Relaxed structures from a DFT study of these cases:
- MoOCl4 adsorbed on a full inhibitor layer of 3-hexyne (bound by hexyne → C6H9* + ½ H2; 3.3 per nm²) on bare Mo(110)
- the reaction MoOCl4 → MoCl4* + O* at a full inhibitor layer of 3-hexyne (bound by hexyne → C6H9* + ½ H2; 3.3 per nm²) on bare Mo(110)
- the reaction MoOCl4 → MoOCl3* + Cl* at a full inhibitor layer of 3-hexyne (bound by hexyne → C6H9* + ½ H2; 3.3 per nm²) on bare Mo(110)
- MoOCl4 adsorbed on a full inhibitor layer of 3-hexyne (bound by hexyne → C6H9* + ½ H2; 3.3 per nm²), less one molecule per cell, on bare Mo(110)
- the reaction MoOCl4 → MoOCl3* + Cl* at a full inhibitor layer of 3-hexyne (bound by hexyne → C6H9* + ½ H2; 3.3 per nm²), less one molecule per cell, on bare Mo(110)

They can include metastable forms and reference structures, such as a clean host or a free molecule. Learned potentials proposed many of the starting structures, and made any amorphous part.

A slab (C30Cl4H45Mo89O), relaxed in r2SCAN+rVV10 with the first 44 atoms held:
169
Lattice="12.9631 0 0 -6.1003 11.8623 0 0 0 27.5" pbc="T T F"
Mo 6.482 0 6
Mo 9.15 0.539 6
Mo 11.819 1.078 6
Mo 1.525 1.618 6
Mo 4.194 2.157 6
Mo 6.863 2.696 6
Mo 9.532 3.235 6
Mo -0.762 3.774 6
Mo 1.906 4.314 6
Mo 4.575 4.853 6
Mo 7.244 5.392 6
Mo -3.05 5.931 6
Mo -0.381 6.47 6
Mo 2.288 7.01 6
Mo 4.957 7.549 6
Mo 7.625 8.088 6
Mo -2.669 8.627 6
Mo 0 9.166 6
Mo 2.669 9.706 6
Mo 5.338 10.245 6
Mo -4.957 10.784 6
Mo -2.288 11.323 6
Mo 0 0 8.223
Mo 2.669 0.539 8.223
Mo 5.338 1.078 8.223
Mo 8.007 1.618 8.223
Mo 10.676 2.157 8.223
Mo 0.381 2.696 8.223
Mo 3.05 3.235 8.223
Mo 5.719 3.774 8.223
Mo 8.388 4.314 8.223
Mo -1.906 4.853 8.223
Mo 0.763 5.392 8.223
Mo 3.431 5.931 8.223
Mo 6.1 6.47 8.223
Mo 8.769 7.01 8.223
Mo -1.525 7.549 8.223
Mo 1.144 8.088 8.223
Mo 3.813 8.627 8.223
Mo 6.482 9.166 8.223
Mo -3.813 9.706 8.223
Mo -1.144 10.245 8.223
Mo 1.525 10.784 8.223
Mo 4.194 11.323 8.223
Mo 9.126 0.526 10.431
Mo 11.818 1.058 10.418
Mo 4.192 2.154 10.432
Mo 6.867 2.711 10.427
Mo 1.907 4.329 10.395
Mo -0.381 6.46 10.438
Mo 2.286 7.02 10.441
Mo -2.695 8.644 10.391
Mo 0.033 9.18 10.428
Mo 6.486 0.004 10.462
Mo 1.511 1.609 10.457
Mo 9.539 3.231 10.475
Mo -0.75 3.76 10.464
Mo 4.567 4.867 10.483
Mo 7.233 5.406 10.49
Mo 9.922 5.911 10.52
Mo 4.952 7.564 10.492
Mo 7.628 8.07 10.482
Mo 2.686 9.712 10.456
Mo 5.344 10.25 10.471
Mo -4.972 10.78 10.508
Mo -2.307 11.334 10.458
Mo -1.515 7.625 12.543
Mo -1.239 10.138 12.538
Mo 5.381 1.123 12.649
Mo 8.026 1.623 12.648
Mo 10.67 2.184 12.592
Mo 0.375 2.69 12.569
Mo 3.002 3.165 12.593
Mo 5.673 3.686 12.619
Mo 0.73 5.464 12.609
Mo 3.499 5.903 12.645
Mo 8.861 7.019 12.647
Mo 1.251 8.131 12.598
Mo -3.835 9.676 12.625
Mo 4.166 11.307 12.584
Mo 0.045 0.048 12.679
Mo 2.757 0.487 12.71
Mo 8.375 4.288 12.734
Mo 6.128 6.366 12.749
Mo 3.829 8.638 12.672
Mo 6.475 9.124 12.726
Mo -1.899 4.825 12.844
Mo 1.398 10.79 12.809
O 7.778 5.885 13.881
C 3.973 4.266 14.137
C -0.616 6.242 14.095
C -0.316 11.445 14.125
C -1.734 11.628 14.13
C 9.082 2.683 14.162
C 4.823 9.834 14.219
C 5.567 11.037 14.207
C 5.009 5.213 14.297
C 10.155 3.576 14.355
C -1.949 6.582 14.365
C 0.744 6.654 14.48
H 0.751 7.793 14.5
C 3.346 3.143 14.804
H 12.32 1.039 14.913
C 8.262 1.774 14.902
Cl 7.908 8.752 14.876
C 0.654 10.819 14.97
C 6.391 11.828 15.022
H 2.514 0.178 15.125
H 4.095 2.443 15.16
H 1.267 3.646 15.182
H 3.503 8.447 15.202
H 8.807 0.933 15.325
H 6.646 3.139 15.289
H 1.4 11.492 15.379
C -2.606 11.581 15.372
H 2.526 5.958 15.498
H -0.548 9.117 15.495
C 4.285 9.185 15.475
H -2.849 10.532 15.578
C 2.101 3.119 15.656
H -1.262 4.114 15.699
H 6.589 5.313 15.706
C 5.532 5.592 15.68
C 1.498 6.238 15.729
C -2.419 7.02 15.733
H -2.596 8.1 15.677
H 1.789 2.083 15.807
C 7.151 2.3 15.775
C 10.669 3.767 15.774
H 5.523 6.687 15.762
H 9.554 6.533 15.893
H 5.088 8.596 15.927
C 0.261 9.718 15.916
H 6.406 1.53 15.981
H 1.108 9.064 16.133
H 2.96 10.779 16.077
H 10.956 1.65 16.233
H 10.098 4.579 16.229
H 1.018 5.395 16.218
H -4.885 11.324 16.328
C 6.995 11.434 16.34
H 1.537 7.051 16.462
C 3.73 10.149 16.514
H 4.147 1.417 16.607
H 2.261 3.562 16.648
C 4.016 0.34 16.666
C 10.612 2.566 16.715
H 7.53 2.664 16.74
H 6.59 10.492 16.704
H 4.894 3.905 16.889
C 4.834 4.995 16.895
H -1.118 5.726 16.915
C -1.486 6.748 16.91
H -0.626 7.414 16.874
H -0.086 10.105 16.881
H 4.513 10.795 16.908
H -1.127 11.766 16.946
H 3.784 5.277 16.951
Mo 8.081 7.752 17.025
H -0.099 0.339 17.086
H 9.606 2.388 17.091
H 3.299 9.6 17.353
H 3.309 0.133 17.471
H 11.253 2.756 17.58
H 5.327 5.355 17.799
Cl 8.258 5.621 17.855
H -2 6.926 17.852
Cl -3.494 9.243 18.046
Cl 6.194 8.288 18.198

A slab (C30Cl4H45Mo89O, net moment 2.9 μB), relaxed in r2SCAN+rVV10 with the first 44 atoms held:
169
Lattice="12.9631 0 0 -6.1003 11.8623 0 0 0 27.5" pbc="T T F"
Mo 6.482 0 6
Mo 9.15 0.539 6
Mo 11.819 1.078 6
Mo 1.525 1.618 6
Mo 4.194 2.157 6
Mo 6.863 2.696 6
Mo 9.532 3.235 6
Mo -0.762 3.774 6
Mo 1.906 4.314 6
Mo 4.575 4.853 6
Mo 7.244 5.392 6
Mo -3.05 5.931 6
Mo -0.381 6.47 6
Mo 2.288 7.01 6
Mo 4.957 7.549 6
Mo 7.625 8.088 6
Mo -2.669 8.627 6
Mo 0 9.166 6
Mo 2.669 9.706 6
Mo 5.338 10.245 6
Mo -4.957 10.784 6
Mo -2.288 11.323 6
Mo 0 0 8.223
Mo 2.669 0.539 8.223
Mo 5.338 1.078 8.223
Mo 8.007 1.618 8.223
Mo 10.676 2.157 8.223
Mo 0.381 2.696 8.223
Mo 3.05 3.235 8.223
Mo 5.719 3.774 8.223
Mo 8.388 4.314 8.223
Mo -1.906 4.853 8.223
Mo 0.763 5.392 8.223
Mo 3.431 5.931 8.223
Mo 6.1 6.47 8.223
Mo 8.769 7.01 8.223
Mo -1.525 7.549 8.223
Mo 1.144 8.088 8.223
Mo 3.813 8.627 8.223
Mo 6.482 9.166 8.223
Mo -3.813 9.706 8.223
Mo -1.144 10.245 8.223
Mo 1.525 10.784 8.223
Mo 4.194 11.323 8.223
Mo 9.125 0.527 10.43
Mo 11.817 1.059 10.414
Mo 4.193 2.155 10.43
Mo 6.867 2.712 10.427
Mo 1.908 4.33 10.394
Mo -0.384 6.459 10.441
Mo 2.285 7.02 10.443
Mo -2.694 8.642 10.393
Mo 0.034 9.18 10.429
Mo 6.488 0.005 10.462
Mo 1.512 1.609 10.454
Mo 9.538 3.233 10.478
Mo -0.749 3.758 10.461
Mo 4.568 4.867 10.484
Mo 7.233 5.405 10.495
Mo 9.921 5.909 10.525
Mo 4.951 7.562 10.493
Mo 7.628 8.068 10.486
Mo 2.687 9.713 10.456
Mo 5.341 10.25 10.468
Mo -4.972 10.778 10.508
Mo -2.304 11.335 10.454
Mo -1.514 7.626 12.542
Mo -1.238 10.138 12.536
Mo 5.381 1.123 12.65
Mo 8.023 1.627 12.647
Mo 10.67 2.179 12.589
Mo 0.372 2.69 12.564
Mo 3 3.164 12.587
Mo 5.674 3.686 12.624
Mo 0.728 5.463 12.61
Mo 3.501 5.899 12.649
Mo 1.255 8.131 12.597
Mo -3.826 9.696 12.615
Mo 4.168 11.309 12.583
Mo 0.042 0.05 12.675
Mo 2.757 0.487 12.708
Mo 8.373 4.288 12.741
Mo 8.856 7.018 12.655
Mo 3.834 8.64 12.676
Mo 6.469 9.119 12.715
Mo 6.124 6.359 12.758
Mo 1.399 10.789 12.809
Mo -1.903 4.818 12.852
O 7.778 5.894 13.904
C 3.968 4.253 14.138
C -0.625 6.25 14.086
C -0.319 11.443 14.122
C -1.737 11.631 14.132
C 9.089 2.67 14.162
C 4.817 9.841 14.216
C 5.563 11.044 14.211
C 5.009 5.195 14.309
C -1.982 6.516 14.346
C 10.164 3.557 14.364
C 0.733 6.649 14.484
H 0.767 7.788 14.499
C 3.338 3.124 14.797
Cl 7.966 8.871 14.789
H 12.435 1.011 14.896
C 8.261 1.766 14.9
C 0.646 10.812 14.97
C 6.412 11.79 15.035
H 2.512 0.123 15.154
H 4.084 2.422 15.157
H 1.256 3.627 15.158
H 3.494 8.454 15.196
H 8.794 0.914 15.315
H 6.704 3.186 15.309
H 1.386 11.484 15.392
C -2.592 11.557 15.386
H 2.519 6.001 15.527
H -0.558 9.101 15.47
C 4.277 9.192 15.47
C 2.084 3.094 15.636
H -2.801 10.501 15.589
H -1.244 4.061 15.714
H 6.573 5.429 15.733
C 5.483 5.585 15.709
C 1.474 6.231 15.741
C -2.481 6.893 15.724
H -2.75 7.954 15.691
H 1.768 2.056 15.772
C 7.167 2.314 15.778
C 10.69 3.702 15.786
H 5.329 6.663 15.823
H 9.553 6.291 15.884
H 5.08 8.602 15.917
C 0.239 9.708 15.908
H 6.385 1.573 15.96
H 1.085 9.059 16.143
H 2.926 10.753 16.106
H 10.967 1.565 16.152
H 1.02 5.355 16.195
H 10.118 4.484 16.289
H -4.898 11.351 16.402
C 6.976 11.378 16.363
H 1.46 7.024 16.496
C 3.727 10.145 16.52
H 2.231 3.524 16.636
C 4.03 0.324 16.678
H 4.035 1.411 16.66
C 10.649 2.465 16.681
H 6.628 10.395 16.673
H 7.553 2.637 16.755
H 5.004 3.793 16.843
H -0.713 7.422 16.839
C 4.857 4.872 16.899
H -1.074 5.698 16.884
C -1.516 6.69 16.889
H -0.132 10.093 16.865
H 4.504 10.813 16.888
H -1.057 11.853 16.892
H 3.787 5.068 16.97
Mo 8.054 7.432 16.983
H 12.754 0.235 17.124
H 9.653 2.285 17.08
H 3.337 9.586 17.372
H 3.393 0.007 17.506
H 11.317 2.615 17.532
H 5.325 5.231 17.816
H -2.027 6.829 17.84
Cl -3.618 9.075 17.963
Cl 6.131 8.046 18.104
Cl 8.342 5.481 18.192

A slab (C24Cl4H36Mo89O), relaxed in r2SCAN+rVV10 with the first 44 atoms held:
154
Lattice="12.9631 0 0 -6.1003 11.8623 0 0 0 25" pbc="T T F"
Mo 6.482 0 6
Mo 9.15 0.539 6
Mo 11.819 1.078 6
Mo 1.525 1.618 6
Mo 4.194 2.157 6
Mo 6.863 2.696 6
Mo 9.532 3.235 6
Mo -0.762 3.774 6
Mo 1.906 4.314 6
Mo 4.575 4.853 6
Mo 7.244 5.392 6
Mo -3.05 5.931 6
Mo -0.381 6.47 6
Mo 2.288 7.01 6
Mo 4.957 7.549 6
Mo 7.625 8.088 6
Mo -2.669 8.627 6
Mo 0 9.166 6
Mo 2.669 9.706 6
Mo 5.338 10.245 6
Mo -4.957 10.784 6
Mo -2.288 11.323 6
Mo 0 0 8.223
Mo 2.669 0.539 8.223
Mo 5.338 1.078 8.223
Mo 8.007 1.618 8.223
Mo 10.676 2.157 8.223
Mo 0.381 2.696 8.223
Mo 3.05 3.235 8.223
Mo 5.719 3.774 8.223
Mo 8.388 4.314 8.223
Mo -1.906 4.853 8.223
Mo 0.763 5.392 8.223
Mo 3.431 5.931 8.223
Mo 6.1 6.47 8.223
Mo 8.769 7.01 8.223
Mo -1.525 7.549 8.223
Mo 1.144 8.088 8.223
Mo 3.813 8.627 8.223
Mo 6.482 9.166 8.223
Mo -3.813 9.706 8.223
Mo -1.144 10.245 8.223
Mo 1.525 10.784 8.223
Mo 4.194 11.323 8.223
Mo 9.14 0.516 10.436
Mo 11.823 1.057 10.4
Mo 6.863 2.698 10.41
Mo 1.895 4.334 10.434
Mo 2.27 7.007 10.448
Mo 7.639 8.07 10.434
Mo -2.681 8.646 10.415
Mo 0.019 9.177 10.439
Mo 1.522 1.624 10.479
Mo 4.183 2.156 10.459
Mo 9.527 3.224 10.47
Mo -0.745 3.762 10.459
Mo 4.564 4.852 10.469
Mo 7.239 5.395 10.461
Mo 9.911 5.92 10.489
Mo -0.388 6.46 10.476
Mo 4.953 7.546 10.477
Mo 2.673 9.709 10.456
Mo 5.356 10.241 10.477
Mo -4.952 10.804 10.486
Mo -2.275 11.349 10.487
Mo 0.387 11.855 10.455
Mo -1.568 7.645 12.539
Mo -3.849 9.638 12.528
Mo 5.372 1.184 12.633
Mo 10.712 2.108 12.574
Mo 0.359 2.69 12.572
Mo 5.715 3.801 12.605
Mo 3.463 5.942 12.636
Mo 8.797 6.898 12.65
Mo 1.23 8.115 12.603
Mo 3.812 8.61 12.635
Mo 6.508 9.109 12.642
Mo -1.104 10.285 12.637
Mo 4.226 11.266 12.627
Mo 7.989 1.553 12.651
Mo 3.002 3.216 12.677
Mo 8.392 4.21 12.657
Mo 0.659 5.525 12.726
Mo 6.148 6.434 12.65
Mo 1.514 10.769 12.74
Mo -6.05 11.855 12.688
Mo 2.678 0.561 12.783
Mo -1.961 4.786 12.78
C 9.155 2.574 14.114
C -0.939 6.313 14.075
C 4.037 4.427 14.155
C 5.125 5.325 14.219
C -2.366 6.358 14.175
C 4.807 9.653 14.212
C 5.67 10.783 14.187
C 10.177 3.528 14.303
H 0.409 7.911 14.475
C 0.352 6.781 14.593
Cl -2.401 9.308 14.569
O 5.446 1.257 14.679
C 8.433 1.635 14.922
C 3.362 3.427 14.915
C 6.741 11.127 15.016
Mo -1.142 11.464 15.006
Cl 2.714 0.439 15.219
H 8.992 0.736 15.168
H 1.397 4.273 15.158
H 8.914 7.268 15.176
Cl 1.089 10.442 15.166
H 0.026 0.31 15.279
H -0.584 2.251 15.409
H 4.024 2.688 15.358
C -3.256 6.527 15.397
H 6.256 6.717 15.398
H 3.398 8.528 15.378
H 9.162 5.59 15.544
C 5.769 5.739 15.537
C 4.317 9.11 15.551
H 7.175 9.094 15.577
C 10.755 3.625 15.715
C 2.114 3.666 15.715
H 6.594 5.044 15.732
H 6.896 2.915 15.761
H -1.543 4.484 15.783
H 5.049 8.39 15.927
C 7.388 10.111 15.917
H 10.927 1.476 16.048
H 1.639 2.717 15.964
C 0.812 6.558 16.024
H -4.495 10.229 15.978
C 7.601 2.142 16.073
C 11.539 2.379 16.1
H 1.901 6.532 16.087
H 3.396 10.951 16.248
H 9.947 3.783 16.436
H 0.429 5.622 16.428
H 7.034 1.341 16.548
H 3.957 6.387 16.541
H -2.009 7.844 16.637
C 4.049 10.164 16.623
H 2.329 4.183 16.659
C 4.839 5.778 16.742
C -2.584 6.923 16.712
H 0.454 7.371 16.664
H 8.256 2.567 16.845
H 7.012 10.215 16.942
H 4.505 4.773 16.999
H 4.972 10.63 16.963
H -1.022 2.47 17.112
H -1.914 6.134 17.052
Cl -1.29 10.733 17.278
H -3.346 7.071 17.481
H 3.555 9.709 17.484
H 5.353 6.199 17.609

A slab (C24Cl4H36Mo89O), relaxed in r2SCAN+rVV10 with the first 44 atoms held:
154
Lattice="12.9631 0 0 -6.1003 11.8623 0 0 0 25" pbc="T T F"
Mo 6.482 0 6
Mo 9.15 0.539 6
Mo 11.819 1.078 6
Mo 1.525 1.618 6
Mo 4.194 2.157 6
Mo 6.863 2.696 6
Mo 9.532 3.235 6
Mo -0.762 3.774 6
Mo 1.906 4.314 6
Mo 4.575 4.853 6
Mo 7.244 5.392 6
Mo -3.05 5.931 6
Mo -0.381 6.47 6
Mo 2.288 7.01 6
Mo 4.957 7.549 6
Mo 7.625 8.088 6
Mo -2.669 8.627 6
Mo 0 9.166 6
Mo 2.669 9.706 6
Mo 5.338 10.245 6
Mo -4.957 10.784 6
Mo -2.288 11.323 6
Mo 0 0 8.223
Mo 2.669 0.539 8.223
Mo 5.338 1.078 8.223
Mo 8.007 1.618 8.223
Mo 10.676 2.157 8.223
Mo 0.381 2.696 8.223
Mo 3.05 3.235 8.223
Mo 5.719 3.774 8.223
Mo 8.388 4.314 8.223
Mo -1.906 4.853 8.223
Mo 0.763 5.392 8.223
Mo 3.431 5.931 8.223
Mo 6.1 6.47 8.223
Mo 8.769 7.01 8.223
Mo -1.525 7.549 8.223
Mo 1.144 8.088 8.223
Mo 3.813 8.627 8.223
Mo 6.482 9.166 8.223
Mo -3.813 9.706 8.223
Mo -1.144 10.245 8.223
Mo 1.525 10.784 8.223
Mo 4.194 11.323 8.223
Mo 9.15 0.529 10.424
Mo 11.828 1.068 10.4
Mo 6.858 2.704 10.398
Mo 7.634 8.072 10.436
Mo -2.695 8.656 10.406
Mo 0.03 9.198 10.439
Mo 1.515 1.633 10.471
Mo 4.184 2.133 10.489
Mo 9.524 3.235 10.47
Mo -0.754 3.776 10.47
Mo 1.897 4.321 10.452
Mo 4.557 4.842 10.476
Mo 7.236 5.399 10.478
Mo 9.911 5.931 10.488
Mo -0.386 6.462 10.463
Mo 2.267 7.003 10.457
Mo 4.955 7.537 10.477
Mo 2.688 9.698 10.45
Mo 5.36 10.245 10.476
Mo -4.939 10.801 10.493
Mo -2.28 11.347 10.454
Mo 0.392 11.859 10.467
Mo -1.521 7.719 12.486
Mo -3.805 9.738 12.539
Mo 5.394 1.086 12.626
Mo 8.01 1.557 12.612
Mo 10.719 2.15 12.585
Mo 0.338 2.722 12.603
Mo 5.72 3.713 12.612
Mo 3.462 5.924 12.629
Mo 6.138 6.445 12.643
Mo 1.246 8.133 12.633
Mo 3.812 8.609 12.646
Mo 6.487 9.126 12.617
Mo -1.165 10.207 12.577
Mo 4.204 11.283 12.605
Mo 0.07 0.032 12.706
Mo 2.95 3.208 12.7
Mo 8.394 4.208 12.66
Mo 0.645 5.527 12.742
Mo 8.827 6.979 12.674
Mo 1.519 10.796 12.678
Mo 2.679 0.517 12.83
Mo -1.986 4.808 12.796
C -0.968 6.346 14.039
C 9.102 2.584 14.108
C 4.197 4.25 14.112
C -2.398 6.523 14.076
C 5.083 5.346 14.159
C 4.837 9.695 14.185
C 5.685 10.832 14.151
C 10.085 3.575 14.322
H 0.359 7.975 14.449
C 0.303 6.834 14.593
Cl -0.178 11.147 14.613
O 3.013 0.425 14.83
C 8.447 1.528 14.846
H 8.606 7.086 14.821
C 3.317 3.439 14.897
C 6.751 11.282 14.959
H 9.128 0.731 15.141
C -3.329 6.823 15.218
H 6.157 6.904 15.157
H -0.116 0.445 15.321
H 3.839 2.532 15.272
H 3.69 8.279 15.325
H 2.04 5.026 15.377
C 5.605 5.983 15.431
H 7.376 9.274 15.403
H 6.548 2.357 15.49
H -2.635 8.845 15.526
C 4.33 9.156 15.514
H -0.586 2.559 15.551
H 7.334 4.718 15.66
C 10.577 3.731 15.76
C 2.364 4.1 15.841
H 9.433 5.917 15.792
C 7.508 10.289 15.795
H -4.386 10.496 15.818
H 2.657 10.5 15.788
C 7.411 1.825 15.894
H -1.835 4.665 15.876
H 1.481 3.491 16.046
H 4.75 6.332 16.023
H 10.981 1.619 16.091
C 0.633 6.688 16.072
C -2.884 7.96 16.116
H 5.181 8.785 16.095
C 11.482 2.585 16.183
C 6.505 5.091 16.268
H 1.694 6.855 16.266
C 3.548 10.176 16.331
H 7.055 0.907 16.359
H 9.709 3.775 16.429
Mo 3.449 0.795 16.512
H 0.363 5.703 16.451
H 4.163 11.054 16.545
H 0.079 7.436 16.648
H 7.824 2.444 16.701
H 5.954 4.234 16.652
H -1.995 7.673 16.677
H 2.835 4.33 16.806
H -3.659 8.234 16.832
H 7.166 10.308 16.837
H 6.914 5.644 17.117
H -1.154 2.706 17.218
H 3.228 9.746 17.282
Cl 1.445 1.204 17.518
Cl -2.109 10.718 17.57
Cl 4.747 2.18 17.815

A slab (C24Cl4H36Mo89O), relaxed in r2SCAN+rVV10 with the first 44 atoms held:
154
Lattice="12.9631 0 0 -6.1003 11.8623 0 0 0 25" pbc="T T F"
Mo 6.482 0 6
Mo 9.15 0.539 6
Mo 11.819 1.078 6
Mo 1.525 1.618 6
Mo 4.194 2.157 6
Mo 6.863 2.696 6
Mo 9.532 3.235 6
Mo -0.762 3.774 6
Mo 1.906 4.314 6
Mo 4.575 4.853 6
Mo 7.244 5.392 6
Mo -3.05 5.931 6
Mo -0.381 6.47 6
Mo 2.288 7.01 6
Mo 4.957 7.549 6
Mo 7.625 8.088 6
Mo -2.669 8.627 6
Mo 0 9.166 6
Mo 2.669 9.706 6
Mo 5.338 10.245 6
Mo -4.957 10.784 6
Mo -2.288 11.323 6
Mo 0 0 8.223
Mo 2.669 0.539 8.223
Mo 5.338 1.078 8.223
Mo 8.007 1.618 8.223
Mo 10.676 2.157 8.223
Mo 0.381 2.696 8.223
Mo 3.05 3.235 8.223
Mo 5.719 3.774 8.223
Mo 8.388 4.314 8.223
Mo -1.906 4.853 8.223
Mo 0.763 5.392 8.223
Mo 3.431 5.931 8.223
Mo 6.1 6.47 8.223
Mo 8.769 7.01 8.223
Mo -1.525 7.549 8.223
Mo 1.144 8.088 8.223
Mo 3.813 8.627 8.223
Mo 6.482 9.166 8.223
Mo -3.813 9.706 8.223
Mo -1.144 10.245 8.223
Mo 1.525 10.784 8.223
Mo 4.194 11.323 8.223
Mo 9.14 0.516 10.435
Mo 11.823 1.056 10.4
Mo 6.863 2.699 10.409
Mo 1.895 4.333 10.434
Mo 2.27 7.007 10.448
Mo 7.638 8.07 10.433
Mo -2.681 8.645 10.414
Mo 0.019 9.178 10.439
Mo 1.522 1.625 10.478
Mo 4.183 2.156 10.458
Mo 9.527 3.223 10.469
Mo -0.745 3.762 10.458
Mo 4.564 4.851 10.468
Mo 7.239 5.395 10.461
Mo 9.911 5.92 10.489
Mo -0.388 6.461 10.476
Mo 4.954 7.545 10.477
Mo 2.673 9.708 10.454
Mo 5.356 10.241 10.476
Mo -4.951 10.804 10.485
Mo -2.275 11.349 10.486
Mo 0.388 11.856 10.454
Mo -1.569 7.648 12.539
Mo -3.849 9.637 12.528
Mo 5.372 1.183 12.632
Mo 7.99 1.552 12.649
Mo 10.713 2.109 12.572
Mo 0.36 2.69 12.572
Mo 5.715 3.801 12.603
Mo 3.462 5.942 12.635
Mo 8.799 6.896 12.65
Mo 1.229 8.117 12.603
Mo 3.812 8.61 12.635
Mo 6.509 9.109 12.642
Mo -1.104 10.286 12.633
Mo 4.226 11.265 12.626
Mo 3.001 3.216 12.677
Mo 8.392 4.208 12.657
Mo 0.657 5.526 12.726
Mo 6.148 6.433 12.65
Mo 1.514 10.768 12.741
Mo -6.05 11.856 12.686
Mo 2.678 0.56 12.782
Mo -1.961 4.785 12.78
C 9.158 2.568 14.114
C -0.939 6.308 14.073
C 4.038 4.426 14.154
C 5.125 5.325 14.218
C -2.368 6.362 14.171
C 4.808 9.654 14.209
C 5.669 10.785 14.188
C 10.176 3.526 14.303
H 0.4 7.913 14.477
C 0.351 6.784 14.591
Cl -2.395 9.308 14.565
O 5.449 1.255 14.677
C 8.437 1.629 14.921
C 3.363 3.426 14.914
C 6.737 11.132 15.018
Mo -1.143 11.464 15.009
Cl 2.713 0.439 15.219
H 8.997 0.728 15.163
H 1.4 4.274 15.161
H 8.914 7.272 15.179
Cl 1.09 10.447 15.168
H 0.029 0.318 15.264
H -0.58 2.257 15.416
H 4.027 2.687 15.356
C -3.256 6.53 15.397
H 6.26 6.713 15.399
H 3.386 8.534 15.366
H 9.163 5.593 15.543
C 5.771 5.735 15.536
C 4.31 9.105 15.544
H 7.121 9.107 15.637
C 10.753 3.625 15.715
C 2.117 3.665 15.715
H 6.594 5.038 15.729
H 6.905 2.908 15.767
H -1.545 4.485 15.783
H 5.034 8.374 15.913
C 7.386 10.127 15.928
H -4.492 10.206 15.94
H 10.929 1.476 16.044
H 1.641 2.715 15.964
C 0.814 6.557 16.021
C 7.607 2.131 16.075
C 11.538 2.38 16.102
H 1.903 6.532 16.082
H 3.4 10.943 16.263
H 9.944 3.784 16.435
H 0.433 5.62 16.423
H 7.038 1.33 16.546
H 3.96 6.384 16.544
H -2.017 7.85 16.641
C 4.052 10.15 16.626
H 2.333 4.18 16.661
C 4.842 5.774 16.742
C -2.581 6.922 16.711
H 0.456 7.368 16.664
H 8.263 2.55 16.849
H 4.507 4.769 16.999
H -1.899 6.138 17.04
H 7.061 10.284 16.964
H 4.979 10.609 16.964
H -1.028 2.47 17.116
Cl -1.296 10.733 17.28
H -3.34 7.055 17.485
H 3.563 9.69 17.486
H 5.358 6.193 17.609
